Relaxed structures from a DFT study of gaseous SeS; name: selenium monosulfide

They can include metastable forms and fragments. An ion may have rearranged or come apart. Learned potentials proposed many of the starting structures.

The neutral form of SeS (1 S and 1 Se atoms, triplet), relaxed in ωB97X-D3(BJ):
2
pbc="F F F"
Se -0.768 0.135 0.638
S 0.768 -0.135 -0.638

The cation of SeS (1 S and 1 Se atoms, charge +1, doublet), relaxed in ωB97X-D3(BJ):
2
pbc="F F F"
Se -0.729 0.129 0.624
S 0.729 -0.129 -0.624

The anion of SeS (1 S and 1 Se atoms, charge -1, doublet), relaxed in ωB97X-D3(BJ):
2
pbc="F F F"
Se -0.828 0.151 0.648
S 0.828 -0.151 -0.648
